Relaxed structures from a DFT study of the reaction Si-N + H2O → Si-OH + H-N of one molecule with one Si-N bond in amorphous Si2N2O

They can include metastable forms, forms that only their symmetry keeps from distorting, and reference structures, such as a clean host or a free molecule. Many lattices were held, and may come from another functional. Learned potentials proposed many of the starting structures, and made any amorphous part.

A cell of the film with the gas or its products, at a minimum along the reaction's path (2 H, 44 N, 23 O and 44 Si atoms), relaxed in r2SCAN+rVV10:
113
Lattice="11.2643 -0.0167 0.0338 -0.0167 10.9049 0.0564 0.0338 0.0564 10.6655" pbc="T T T"
N 1.009 2.682 0.16
Si 6.046 7.426 0.2
N 2.36 8.037 0.324
Si 0.911 8.961 0.362
Si 8.78 5.927 0.462
Si 0.344 1.116 0.602
O 1.65 5.366 0.554
N 7.085 6.233 0.864
N 3.482 3.336 0.976
N 6.488 10.689 0.998
Si 1.83 3.837 1.102
Si 4.96 9.827 1.113
N 1.202 10.518 1.119
Si 6.535 4.683 1.231
Si 1.839 6.779 1.35
O 5.313 8.246 1.419
O 5.689 2.272 1.648
N 0.32 7.696 1.599
N 9.625 5.678 1.928
O 10.678 1.174 1.953
O 7.679 3.925 2.038
Si 6.697 1.042 2.094
O 8.227 1.533 2.212
O 5.147 4.843 2.174
N 3.959 10.622 2.2
Si 4.481 3.113 2.292
Si 2.281 10.43 2.506
O 1.368 3.958 2.696
N 2.876 6.466 2.73
Si 10.466 6.955 2.747
Si 9.463 0.734 2.902
O 8.832 10.127 2.913
Si 8.805 4.575 2.986
Si 4.421 5.968 3.313
O 2.142 9.003 3.333
O 9.156 7.7 3.404
O 2.366 0.67 3.6
N 6.015 0.716 3.552
N 10.06 3.645 3.557
Si 4.147 0.688 3.673
N 4.118 2.523 3.793
Si 0.316 4.429 3.873
Si 2.978 7.762 3.924
N 4.711 7.499 4.028
Si 8.451 9.007 4.037
N 0.084 6.21 4.104
O 7.845 5.118 4.19
N 9.906 1.026 4.547
N 4.911 4.983 4.592
N 6.812 9.151 4.666
Si 10.183 2.66 4.946
Si 6.258 10.787 5.013
Si 4.672 3.387 5.145
Si 6.552 5.055 5.173
Si 5.775 7.952 5.325
N 4.487 10.831 5.258
N 0.406 3.502 5.384
N 9.285 9.434 5.404
N 2.364 7.312 5.464
Si 0.706 6.894 5.654
N 6.3 3.403 5.786
Si 9.163 0.157 5.899
N 6.745 6.615 5.954
N 7.434 0.671 6.059
N 9.028 2.837 6.138
O 3.608 3.216 6.357
Si 7.428 2.358 6.545
N 4.625 8.511 6.556
Si 3.806 10.081 6.602
O 0.711 5.701 6.736
N 0.124 8.178 6.701
Si 3.401 7.314 6.867
Si 9.834 8.857 6.863
O 2.137 10.015 6.89
Si 0.612 4.122 7
O 8.941 5.318 7.153
N 3.975 5.803 7.307
Si 7.778 6.473 7.349
H 2.275 1.866 7.432
N 10.018 10.556 7.417
Si 9.197 3.731 7.569
O 4.272 0.181 7.727
H 1.602 0.454 7.675
Si 3.336 4.202 7.652
N 8.66 7.935 7.786
Si 1.266 8.876 7.843
O 1.625 1.396 7.99
N 1.809 3.762 8.149
N 7.741 3.025 8.2
N 10.724 3.472 8.162
N 2.635 7.957 8.295
N 6.743 5.699 8.516
Si 5.018 5.725 8.701
N 4.389 4.121 8.943
O 6.556 0.172 9.003
Si 0.64 2.599 9.085
Si 10.382 10.622 9.094
Si 4.922 0.197 9.178
Si 7.293 4.233 9.306
N 0.402 9.381 9.309
Si 8.629 8.335 9.468
N 10.969 1.134 9.716
Si 3.548 8.21 9.759
O 4.506 1.59 9.878
N 4.738 6.945 9.883
N 9.021 9.981 9.916
N 7.052 8.554 10.028
O 8.69 4.685 10.112
N 4.333 9.76 10.136
Si 7.332 10.251 10.23
Si 4.621 3.143 10.275
O 9.45 7.22 10.315
N 6.185 3.861 10.532

A cell of the film with the gas or its products, at a minimum along the reaction's path (2 H, 44 N, 23 O and 44 Si atoms), relaxed in r2SCAN+rVV10:
113
Lattice="11.2643 -0.0167 0.0338 -0.0167 10.9049 0.0564 0.0338 0.0564 10.6655" pbc="T T T"
N 0.844 2.637 0.234
Si 6.025 7.373 0.205
N 2.357 8.008 0.311
Si 0.908 8.932 0.36
O 1.611 5.332 0.534
Si 8.775 5.878 0.475
Si 0.263 1.042 0.741
N 3.427 3.287 0.844
N 7.083 6.198 0.881
N 6.487 10.628 1.001
Si 1.776 3.797 1.069
Si 4.949 9.79 1.105
N 1.175 10.476 1.149
Si 6.515 4.65 1.231
Si 1.828 6.744 1.331
O 5.286 8.201 1.414
O 5.685 2.232 1.568
N 0.316 7.666 1.587
N 9.631 5.646 1.929
Si 6.701 1.022 2.053
O 7.613 3.914 2.124
O 5.061 4.823 2.057
O 10.733 1.127 2.153
O 8.244 1.503 2.155
Si 4.446 3.075 2.154
N 3.952 10.585 2.194
Si 2.276 10.393 2.526
O 1.377 3.935 2.68
N 2.87 6.442 2.713
Si 10.467 6.933 2.748
O 8.795 10.114 2.941
Si 9.421 0.712 2.961
Si 8.821 4.551 2.991
Si 4.44 5.964 3.255
O 9.176 7.703 3.411
O 2.132 8.977 3.369
N 6.034 0.732 3.527
O 2.367 0.667 3.581
Si 4.15 0.696 3.635
N 10.067 3.601 3.551
N 4.13 2.527 3.678
Si 0.321 4.405 3.857
Si 2.956 7.713 3.933
N 4.692 7.476 4.032
N 0.088 6.189 4.092
Si 8.443 8.989 4.062
O 7.974 5.191 4.218
N 5.051 4.97 4.47
N 9.86 1.004 4.595
N 6.796 9.155 4.656
Si 10.202 2.633 4.954
Si 4.822 3.362 4.982
Si 6.252 10.802 4.995
Si 6.641 5.085 5.131
N 4.49 10.884 5.231
Si 5.767 7.957 5.318
N 0.424 3.477 5.368
N 9.257 9.426 5.441
N 2.349 7.234 5.476
N 6.421 3.41 5.692
Si 0.673 6.886 5.671
Si 9.13 0.146 5.946
N 6.779 6.63 5.946
N 7.415 0.675 6.069
N 9.098 2.799 6.194
O 3.789 3.226 6.203
Si 7.469 2.361 6.539
N 4.611 8.566 6.509
Si 3.799 10.142 6.572
N 0.151 8.226 6.686
O 0.477 5.711 6.752
Si 3.423 7.362 6.846
Si 9.849 8.857 6.884
O 2.153 10.062 6.87
Si 0.633 4.128 6.962
O 8.969 5.287 7.164
N 4.157 5.9 7.207
Si 7.818 6.459 7.332
Si 3.568 4.298 7.395
N 9.99 10.556 7.47
Si 9.241 3.716 7.605
O 4.323 0.189 7.704
H 1.465 0.99 7.723
N 8.689 7.903 7.782
Si 1.296 8.947 7.822
N 2.017 3.985 7.872
H 2.146 2.975 8.084
N 7.764 3.019 8.204
N 10.803 3.437 8.203
N 2.638 7.965 8.273
O 1.544 1.541 8.521
N 6.809 5.717 8.534
Si 5.087 5.748 8.669
N 4.492 4.112 8.785
O 6.584 0.114 9.006
Si 4.946 0.173 9.157
Si 10.321 10.538 9.16
Si 0.294 2.357 9.28
Si 7.301 4.221 9.306
N 0.413 9.396 9.317
Si 8.597 8.245 9.464
Si 3.546 8.193 9.745
O 4.563 1.584 9.828
N 4.719 6.904 9.879
N 10.637 1.047 9.963
N 7.015 8.48 10.005
N 8.994 9.851 9.952
N 4.334 9.741 10.123
Si 4.612 3.15 10.151
O 8.692 4.611 10.155
Si 7.319 10.169 10.236
O 9.444 7.139 10.292
N 6.163 3.87 10.506

A cell of the film after the reaction (2 H, 44 N, 23 O and 44 Si atoms), relaxed in r2SCAN+rVV10:
113
Lattice="11.2643 -0.0167 0.0338 -0.0167 10.9049 0.0564 0.0338 0.0564 10.6655" pbc="T T T"
N 0.907 2.653 0.199
Si 6.052 7.39 0.213
N 2.377 8.016 0.313
Si 0.926 8.94 0.346
O 1.657 5.333 0.51
Si 8.788 5.883 0.478
Si 0.3 1.065 0.702
N 3.458 3.293 0.898
N 7.096 6.202 0.884
N 6.506 10.649 0.987
Si 1.804 3.798 1.079
Si 4.973 9.801 1.103
N 1.192 10.481 1.145
Si 6.535 4.652 1.236
Si 1.849 6.75 1.328
O 5.318 8.219 1.421
O 5.701 2.241 1.595
N 0.331 7.664 1.572
N 9.639 5.644 1.936
Si 6.724 1.024 2.057
O 10.746 1.158 2.107
O 7.655 3.906 2.091
O 5.108 4.815 2.112
O 8.263 1.508 2.164
Si 4.474 3.077 2.209
N 3.968 10.585 2.194
Si 2.29 10.387 2.524
O 1.378 3.951 2.677
N 2.882 6.432 2.713
Si 10.481 6.937 2.736
Si 9.458 0.72 2.946
O 8.832 10.119 2.93
Si 8.823 4.55 3.001
Si 4.44 5.946 3.283
O 9.182 7.698 3.395
O 2.148 8.966 3.369
N 6.05 0.719 3.522
O 2.386 0.651 3.59
Si 4.168 0.679 3.642
N 10.079 3.622 3.58
N 4.135 2.511 3.724
Si 0.334 4.426 3.862
Si 2.965 7.701 3.939
N 4.704 7.465 4.036
Si 8.463 8.991 4.047
N 0.108 6.208 4.074
O 7.915 5.129 4.219
N 4.991 4.954 4.531
N 9.893 1.01 4.585
N 6.816 9.146 4.644
Si 10.221 2.635 4.967
Si 6.278 10.794 4.99
Si 4.748 3.353 5.06
Si 6.601 5.058 5.166
N 4.523 10.875 5.237
Si 5.787 7.949 5.316
N 0.462 3.484 5.377
N 9.276 9.421 5.426
N 2.362 7.201 5.484
Si 0.668 6.911 5.661
N 6.354 3.392 5.767
Si 9.156 0.142 5.932
N 6.779 6.616 5.95
N 7.438 0.669 6.059
N 9.095 2.8 6.194
O 3.659 3.233 6.264
N 4.64 8.553 6.513
Si 7.467 2.348 6.553
Si 3.827 10.126 6.567
O 0.331 5.741 6.712
N 0.169 8.251 6.675
O 2.202 9.996 6.805
Si 3.445 7.354 6.852
Si 9.858 8.859 6.878
Si 0.582 4.172 6.952
O 8.943 5.272 7.161
N 4.177 5.89 7.231
Si 7.817 6.457 7.338
Si 3.529 4.308 7.467
N 9.987 10.55 7.457
Si 9.234 3.711 7.614
O 4.314 0.194 7.706
H 2.151 1.816 7.75
N 8.702 7.898 7.783
Si 1.325 8.967 7.802
N 1.945 4.186 7.958
N 7.769 3.004 8.22
N 10.799 3.483 8.211
O 1.453 1.477 8.32
N 2.65 7.952 8.279
N 6.811 5.707 8.543
H 1.75 4.855 8.711
Si 5.098 5.752 8.693
N 4.443 4.135 8.855
O 6.592 0.121 8.993
Si 10.366 10.558 9.131
Si 4.955 0.178 9.155
Si 0.402 2.379 9.203
Si 7.315 4.216 9.316
N 0.436 9.392 9.303
Si 8.629 8.263 9.465
Si 3.564 8.201 9.746
O 4.563 1.589 9.832
N 10.731 1.07 9.903
N 4.742 6.919 9.892
N 9.027 9.879 9.937
N 7.048 8.494 10.012
N 4.352 9.746 10.122
Si 4.621 3.145 10.197
O 8.705 4.62 10.153
Si 7.346 10.187 10.225
O 9.46 7.148 10.301
N 6.175 3.867 10.516

A cell of the film with the gas or its products, at a minimum along the reaction's path (2 H, 44 N, 23 O and 44 Si atoms), relaxed in r2SCAN+rVV10:
113
Lattice="11.2643 -0.0167 0.0338 -0.0167 10.9049 0.0564 0.0338 0.0564 10.6655" pbc="T T T"
Si 6.067 7.443 0.199
H 9.6 9.748 0.199
N 0.969 2.766 0.284
N 2.306 8.063 0.35
Si 8.812 5.966 0.48
Si 0.801 9 0.488
Si 0.488 1.102 0.636
O 1.731 5.366 0.595
N 7.116 6.257 0.874
O 10.41 9.495 0.928
N 3.503 3.305 1.049
N 6.553 10.709 0.967
Si 5.028 9.837 1.135
N 1.427 10.591 1.123
Si 1.878 3.865 1.199
Si 6.566 4.705 1.245
Si 1.9 6.787 1.398
O 5.393 8.264 1.445
O 5.726 2.262 1.653
N 0.427 7.612 1.776
H 10.064 9.453 1.841
O 10.732 1.124 1.933
N 9.66 5.666 1.943
Si 6.75 1.046 2.09
O 7.699 3.929 2.054
O 8.288 1.535 2.151
O 5.189 4.841 2.196
Si 4.543 3.112 2.337
N 4.097 10.63 2.266
Si 2.416 10.457 2.526
O 1.432 3.973 2.788
N 2.941 6.459 2.761
Si 10.534 6.885 2.833
Si 9.502 0.762 2.893
O 8.878 10.128 2.927
Si 8.841 4.561 2.991
Si 4.477 5.975 3.345
O 9.211 7.702 3.393
O 2.246 9.034 3.36
O 2.479 0.687 3.632
N 6.136 0.73 3.582
N 10.087 3.618 3.573
Si 4.245 0.699 3.723
N 4.22 2.521 3.837
Si 0.343 4.389 3.939
N 4.762 7.509 4.043
Si 3.024 7.762 3.951
Si 8.485 8.984 4.054
O 7.907 5.123 4.207
N 0.083 6.131 4.219
N 9.908 1.026 4.538
N 4.977 4.987 4.615
N 6.865 9.147 4.691
Si 10.19 2.641 4.969
Si 6.331 10.789 5.045
Si 4.743 3.398 5.181
Si 6.612 5.057 5.186
Si 5.799 7.961 5.345
N 4.584 10.843 5.305
N 0.419 3.423 5.413
N 9.355 9.414 5.389
N 2.41 7.28 5.481
Si 0.781 6.803 5.731
N 6.374 3.406 5.812
Si 9.213 0.134 5.886
N 6.767 6.619 5.956
N 7.502 0.659 6.103
N 9.091 2.824 6.208
O 3.674 3.221 6.367
Si 7.481 2.349 6.589
N 4.653 8.505 6.57
Si 3.795 10.085 6.599
O 0.935 5.563 6.784
N 0.161 8.079 6.752
Si 9.907 8.823 6.843
O 2.148 9.952 6.771
Si 3.428 7.303 6.902
Si 0.667 3.987 7.019
O 8.93 5.342 7.151
N 3.914 5.758 7.376
Si 7.76 6.482 7.354
N 10.113 10.55 7.353
Si 9.21 3.78 7.606
Si 3.333 4.086 7.701
N 8.666 7.945 7.747
O 4.16 0.167 7.774
Si 1.318 8.924 7.83
N 1.834 3.368 8.125
N 7.772 3.043 8.241
N 10.729 3.612 8.261
N 2.67 7.992 8.316
N 6.716 5.707 8.527
Si 4.974 5.718 8.752
O 6.492 0.189 8.942
N 4.334 4.119 9.033
Si 10.524 10.662 8.992
Si 4.858 0.196 9.19
Si 0.577 2.772 9.253
Si 7.297 4.259 9.327
N 0.428 9.399 9.288
Si 8.627 8.344 9.399
N 11.185 1.149 9.66
Si 3.518 8.229 9.811
N 9.006 10.065 9.759
O 4.504 1.586 9.924
N 4.733 6.96 9.926
N 7.075 8.578 10.007
O 8.701 4.728 10.12
Si 7.291 10.289 10.146
N 4.358 9.758 10.186
Si 4.632 3.129 10.34
O 9.449 7.271 10.31
N 6.195 3.878 10.553

A cell of the film with the gas or its products, at a minimum along the reaction's path (2 H, 44 N, 23 O and 44 Si atoms), relaxed in r2SCAN+rVV10:
113
Lattice="11.2643 -0.0167 0.0338 -0.0167 10.9049 0.0564 0.0338 0.0564 10.6655" pbc="T T T"
Si 1.079 9.492 0.077
Si 6.052 7.445 0.211
N 0.856 2.917 0.299
N 2.166 8.16 0.332
H 10.028 9.457 0.4
Si 8.779 5.952 0.541
Si 0.454 1.251 0.641
O 1.758 5.454 0.578
N 7.079 6.248 0.906
O 10.888 9.41 0.883
N 1.646 10.902 0.947
N 3.452 3.303 1.026
N 6.564 10.711 0.966
Si 5.052 9.846 1.141
Si 1.854 3.951 1.194
Si 6.517 4.698 1.257
Si 1.816 6.854 1.433
O 5.379 8.27 1.454
O 5.675 2.245 1.62
H 11.208 8.143 1.626
O 10.784 1.046 1.978
N 9.561 5.587 2.019
Si 6.759 1.066 2.068
O 8.325 1.486 2.098
O 7.594 3.864 2.093
N 0.357 7.373 2.121
O 5.126 4.846 2.188
Si 4.505 3.118 2.312
N 4.143 10.651 2.275
Si 2.455 10.552 2.463
N 2.923 6.522 2.736
O 1.408 4.041 2.792
Si 9.501 0.653 2.865
O 8.854 10.048 2.903
Si 8.771 4.442 3.022
Si 10.391 6.708 3.058
Si 4.442 6.008 3.343
O 2.234 9.101 3.26
O 9.096 7.584 3.535
O 2.493 0.748 3.592
N 6.162 0.791 3.576
N 10.066 3.54 3.574
Si 4.267 0.742 3.711
N 4.216 2.554 3.827
Si 2.988 7.828 3.918
Si 0.308 4.319 3.978
N 4.729 7.541 4.036
Si 8.452 8.963 4.059
O 7.887 5.028 4.259
N 11.227 5.985 4.428
N 9.851 0.973 4.527
N 4.952 5.021 4.615
N 6.83 9.172 4.669
Si 10.153 2.573 4.974
Si 6.331 10.817 5.023
Si 4.694 3.434 5.183
Si 6.578 5.062 5.214
Si 5.786 7.98 5.325
N 4.601 10.895 5.291
N 0.394 3.346 5.434
N 9.292 9.395 5.417
N 2.374 7.313 5.455
Si 0.761 6.781 5.771
Si 9.148 0.121 5.885
N 6.305 3.419 5.857
N 6.755 6.641 5.951
N 7.456 0.664 6.12
N 9.046 2.812 6.2
O 3.585 3.283 6.339
N 4.652 8.522 6.545
Si 7.432 2.354 6.6
O 2.189 9.991 6.602
Si 3.835 10.107 6.56
N 0.154 8.11 6.749
O 0.986 5.543 6.81
Si 3.419 7.332 6.877
Si 9.878 8.836 6.865
Si 0.647 3.971 7.013
O 8.881 5.348 7.127
N 3.88 5.793 7.388
Si 7.737 6.505 7.364
N 10.049 10.586 7.35
Si 9.169 3.793 7.579
Si 3.281 4.119 7.703
Si 1.366 9.025 7.678
O 4.167 0.131 7.784
N 8.688 7.926 7.802
N 1.797 3.371 8.149
N 7.744 3.063 8.245
N 10.685 3.666 8.24
N 2.669 8.073 8.28
N 6.687 5.731 8.539
Si 4.943 5.732 8.759
O 6.52 0.148 8.964
N 4.3 4.131 9.022
Si 10.47 10.763 8.98
N 0.603 9.701 9.077
Si 4.885 0.178 9.194
Si 0.505 2.859 9.267
Si 7.273 4.278 9.336
Si 8.659 8.335 9.462
N 11.078 1.26 9.696
Si 3.486 8.241 9.81
N 9.07 10.026 9.806
O 4.521 1.587 9.89
N 4.689 6.971 9.948
N 7.091 8.562 10.036
O 8.668 4.737 10.151
N 4.339 9.756 10.205
Si 7.355 10.272 10.176
Si 4.602 3.127 10.323
O 9.464 7.262 10.406
N 6.155 3.896 10.548

A cell of the film after the reaction (2 H, 44 N, 23 O and 44 Si atoms), relaxed in r2SCAN+rVV10:
113
Lattice="11.2643 -0.0167 0.0338 -0.0167 10.9049 0.0564 0.0338 0.0564 10.6655" pbc="T T T"
Si 1.075 9.46 0.08
Si 6.054 7.46 0.209
N 0.862 2.902 0.305
N 2.184 8.146 0.332
Si 8.786 5.98 0.542
Si 0.442 1.238 0.638
O 1.688 5.45 0.605
H 10.289 8.667 0.654
N 7.088 6.266 0.908
O 10.889 9.396 0.882
N 3.457 3.336 1.035
N 6.556 10.726 0.959
N 1.618 10.877 0.956
Si 5.05 9.857 1.135
Si 1.843 3.944 1.209
Si 6.533 4.708 1.25
Si 1.829 6.852 1.433
O 5.376 8.281 1.452
O 5.681 2.26 1.624
O 10.779 1.044 1.981
N 9.594 5.591 2.008
Si 6.757 1.069 2.069
O 8.321 1.491 2.111
O 7.63 3.874 2.057
O 5.155 4.85 2.198
N 0.381 7.399 2.155
H 0.322 8.414 2.163
Si 4.513 3.132 2.318
N 4.138 10.661 2.27
Si 2.455 10.556 2.46
N 2.951 6.519 2.722
O 1.412 4.036 2.809
Si 9.496 0.651 2.865
O 8.848 10.048 2.91
Si 8.788 4.442 3.01
Si 10.389 6.712 3.06
O 2.234 9.092 3.249
Si 4.463 6.011 3.343
O 9.1 7.592 3.528
O 2.49 0.744 3.596
N 6.157 0.791 3.576
N 10.072 3.537 3.576
Si 4.267 0.745 3.713
N 4.216 2.559 3.829
Si 3 7.821 3.914
Si 0.309 4.317 3.99
N 4.739 7.545 4.039
Si 8.45 8.966 4.066
O 7.885 5.029 4.235
N 11.208 5.978 4.441
N 9.855 0.967 4.529
N 4.96 5.024 4.62
N 6.831 9.177 4.676
Si 10.157 2.567 4.976
Si 6.333 10.822 5.028
Si 4.703 3.436 5.186
Si 6.59 5.063 5.211
Si 5.792 7.983 5.332
N 4.601 10.899 5.295
N 0.397 3.339 5.44
N 2.377 7.307 5.447
N 9.298 9.388 5.42
Si 0.764 6.774 5.773
Si 9.162 0.115 5.893
N 6.316 3.421 5.855
N 6.769 6.644 5.946
N 7.465 0.665 6.123
N 9.054 2.811 6.204
O 3.596 3.283 6.343
N 4.652 8.526 6.546
Si 7.441 2.355 6.604
O 2.184 9.983 6.595
Si 3.83 10.111 6.562
N 0.16 8.098 6.749
O 1.002 5.534 6.808
Si 3.42 7.334 6.874
Si 9.889 8.834 6.87
Si 0.654 3.965 7.018
O 8.888 5.348 7.122
N 10.08 10.579 7.348
N 3.885 5.795 7.384
Si 7.748 6.509 7.364
Si 9.18 3.795 7.58
Si 3.285 4.121 7.705
Si 1.364 9.023 7.679
O 4.138 0.142 7.787
N 8.7 7.922 7.81
N 7.753 3.071 8.248
N 1.805 3.366 8.153
N 10.693 3.667 8.247
N 2.671 8.072 8.278
N 6.69 5.739 8.531
Si 4.948 5.74 8.754
O 6.487 0.181 8.961
N 4.303 4.142 9.023
Si 10.456 10.747 9.002
N 0.595 9.677 9.084
Si 4.858 0.197 9.197
Si 0.512 2.848 9.27
Si 7.28 4.293 9.33
Si 8.642 8.386 9.458
N 11.084 1.253 9.694
Si 3.494 8.243 9.805
N 9.023 10.067 9.754
O 4.488 1.601 9.902
N 4.694 6.973 9.947
N 7.068 8.584 10.021
O 8.678 4.782 10.133
N 4.328 9.766 10.204
Si 7.345 10.302 10.157
Si 4.602 3.143 10.327
O 9.459 7.333 10.446
N 6.163 3.907 10.543

A cell of the film with the gas or its products, at a minimum along the reaction's path (2 H, 44 N, 23 O and 44 Si atoms), relaxed in r2SCAN+rVV10:
113
Lattice="10.8818 0.0427 0.0285 0.0427 10.5321 -0.1121 0.0285 -0.1121 10.9284" pbc="T T T"
Si 2.853 0.142 0.113
Si 0.661 2.402 0.334
N 9.252 5.3 0.3
Si 8.883 3.6 0.628
Si 7.485 10.526 0.618
Si 2.273 5.013 0.696
Si 5.183 6.079 0.777
H 5.818 1.89 1.129
N 6.845 6.441 1.318
N 3.914 5.024 1.421
N 4.681 7.652 1.364
O 6.764 9.364 1.425
N 9.38 7.901 1.484
Si 8.553 6.31 1.562
N 1.882 7.984 1.617
N 3.476 -0.001 1.671
O 8.124 0.998 1.737
Si 3.438 8.748 1.829
O 1.288 5.424 1.929
O 5.952 2.344 1.996
N 0.737 2.505 1.954
H 5.578 3.245 1.963
Si 6.257 7.93 1.959
N 8.819 3.223 2.341
Si 1.438 6.811 2.768
Si 7.586 2.035 2.916
Si 10.438 2.931 3.041
Si 10.022 8.468 3.039
O 0.094 9.732 2.954
Si 3.769 5.247 3.18
O 8.757 5.868 3.152
Si 3.373 0.278 3.401
N 3.686 9.14 3.511
N 6.56 7.959 3.62
N 2.844 6.604 3.703
N 10.916 7.153 3.739
N 5.343 5.36 3.806
N 7.02 0.477 3.9
O 1.919 0.756 3.865
N 2.897 4 3.899
O 10.274 1.638 4.115
N 10.824 4.289 4.125
O 8.895 8.951 4.091
Si 0.406 0.328 4.2
Si 7.346 9.384 4.21
N 6.798 2.87 4.281
Si 9.953 5.769 4.284
N 4.314 1.374 4.388
Si 3.44 7.897 4.615
Si 6.041 6.703 4.711
Si 5.997 1.447 4.814
Si 1.45 4.232 4.916
Si 6.05 4.246 4.921
Si 3.506 2.81 4.959
N 4.792 7.419 5.581
N 6.905 5.533 5.68
O 6.855 9.288 5.747
N 1.995 2.84 5.76
N 0.481 10.299 5.763
N 4.827 3.483 5.965
O 1.268 5.478 6.021
N 2.651 8.424 6.012
N 9.53 5.884 6.056
O 9.145 1.162 6.475
O 8.09 3.479 6.612
N 6.308 1.29 6.672
Si 1.282 9.061 6.693
Si 8.143 5.12 6.773
Si 4.079 8.155 6.919
Si 0.085 6.162 6.952
Si 6.35 10.056 7.044
Si 10.611 0.812 7.094
Si 7.952 1.996 7.143
O 0.34 7.773 7.098
Si 5.031 2.519 7.367
Si 2.05 2.683 7.414
N 4.727 9.694 7.424
N 3.512 1.737 7.632
O 0.598 2.004 7.731
O 6.528 7.127 7.922
N 1.972 9.869 8.121
O 2.207 4.127 8.15
N 7.555 9.607 8.169
Si 3.476 0.146 8.314
O 3.934 7.239 8.275
N 10.32 10.446 8.407
N 8.008 5.08 8.558
N 10.787 5.526 8.629
N 8.079 1.589 8.791
N 5.845 3.07 8.766
Si 7.391 8.115 8.952
Si 8.699 0.019 9.057
Si 5.317 7.01 9.067
Si 1.367 4.864 9.35
Si 0.772 10.075 9.39
Si 6.658 4.47 9.495
Si 9.28 5.754 9.538
N 8.79 7.418 9.665
Si 6.851 2.097 9.825
O 3.905 0.484 9.861
O 6.034 8.226 9.932
N 5.437 5.596 10.002
N 0.359 8.591 10.251
N 2.077 6.134 10.351
O 2.906 8.904 10.547
N 8.757 9.905 10.534
N 1.333 0.727 10.626
N 1.552 3.706 10.636
O 9.997 2.565 10.726
O 6.415 0.816 10.757
N 7.322 3.44 10.765
Si 1.736 7.756 10.842
Si 9.624 8.437 10.805

A cell of the film with the gas or its products, at a minimum along the reaction's path (2 H, 44 N, 23 O and 44 Si atoms), relaxed in r2SCAN+rVV10:
113
Lattice="10.8818 0.0427 0.0285 0.0427 10.5321 -0.1121 0.0285 -0.1121 10.9284" pbc="T T T"
Si 1.672 7.873 -0.039
Si 9.548 8.611 -0.015
Si 2.895 0.158 0.148
N 9.238 5.257 0.327
Si 0.724 2.389 0.352
Si 8.885 3.53 0.614
Si 7.182 0.066 0.699
O 4.458 2.442 0.684
Si 2.249 5.036 0.702
Si 5.203 6.071 0.805
H 4.291 3.333 1.059
H 5.051 1.997 1.306
N 3.881 5.062 1.427
N 6.857 6.438 1.36
N 4.702 7.637 1.394
O 6.767 9.381 1.502
O 7.143 1.375 1.639
Si 8.558 6.274 1.59
N 9.368 7.877 1.564
N 3.53 10.467 1.598
N 1.874 7.937 1.665
Si 3.432 8.703 1.844
O 1.261 5.389 1.947
N 0.865 2.451 1.973
Si 6.269 7.928 2.004
N 8.957 2.986 2.325
Si 1.437 6.758 2.804
Si 7.732 1.975 3.029
O 0.091 9.683 3.024
Si 10.569 2.853 3.058
O 8.784 5.732 3.148
Si 10.043 8.401 3.115
Si 3.777 5.222 3.189
Si 3.399 0.203 3.428
N 3.695 9.069 3.538
N 6.599 7.956 3.663
N 5.349 5.372 3.803
N 2.828 6.545 3.751
N 0.04 7.035 3.752
O 1.959 0.674 3.948
N 2.933 3.948 3.895
N 7.262 0.464 4.023
N 6.728 2.848 4.129
N 10.873 4.226 4.141
O 10.344 1.59 4.151
O 8.959 8.83 4.234
Si 0.441 0.261 4.279
Si 9.971 5.684 4.3
Si 7.435 9.329 4.304
N 4.378 1.302 4.37
Si 6.047 6.691 4.732
Si 3.432 7.844 4.651
Si 6.059 1.403 4.811
Si 3.546 2.748 4.943
Si 1.499 4.198 4.935
Si 6.054 4.23 4.879
N 4.795 7.382 5.61
N 6.914 5.502 5.671
N 2.048 2.806 5.774
O 6.862 9.257 5.806
N 0.471 10.254 5.835
N 4.868 3.431 5.928
O 1.28 5.435 6.044
N 9.541 5.817 6.062
N 2.654 8.387 6.051
O 9.178 1.182 6.525
O 8.033 3.454 6.585
N 6.337 1.271 6.677
Si 1.284 9.013 6.743
Si 8.139 5.09 6.785
Si 4.097 8.132 6.945
Si 0.086 6.117 6.965
O 0.33 7.728 7.122
Si 6.375 10.046 7.102
Si 10.618 0.787 7.169
Si 7.966 1.989 7.194
Si 5.05 2.502 7.359
Si 2.082 2.661 7.432
N 4.742 9.674 7.431
N 3.538 1.708 7.641
O 0.636 1.979 7.755
O 6.551 7.132 7.95
O 2.212 4.112 8.164
N 7.601 9.615 8.226
N 1.96 9.831 8.159
Si 3.475 0.108 8.319
O 3.957 7.222 8.305
N 10.304 10.473 8.51
N 8.025 5.08 8.573
N 10.779 5.51 8.648
N 5.843 3.097 8.74
N 8.066 1.635 8.839
Si 7.406 8.12 8.985
Si 5.338 7.003 9.1
Si 8.682 0.078 9.18
Si 1.364 4.858 9.359
Si 0.779 10.076 9.449
Si 6.675 4.451 9.514
Si 9.283 5.766 9.574
O 3.905 0.393 9.847
Si 6.74 2.074 9.845
N 8.787 7.446 9.752
N 5.468 5.59 10.035
O 6.046 8.225 9.964
N 0.32 8.631 10.349
O 6.311 0.623 10.437
N 2.04 6.147 10.364
N 1.379 0.733 10.647
N 1.554 3.716 10.648
O 2.886 8.888 10.614
N 8.713 10.021 10.72
O 10.045 2.527 10.753
N 7.313 3.396 10.786
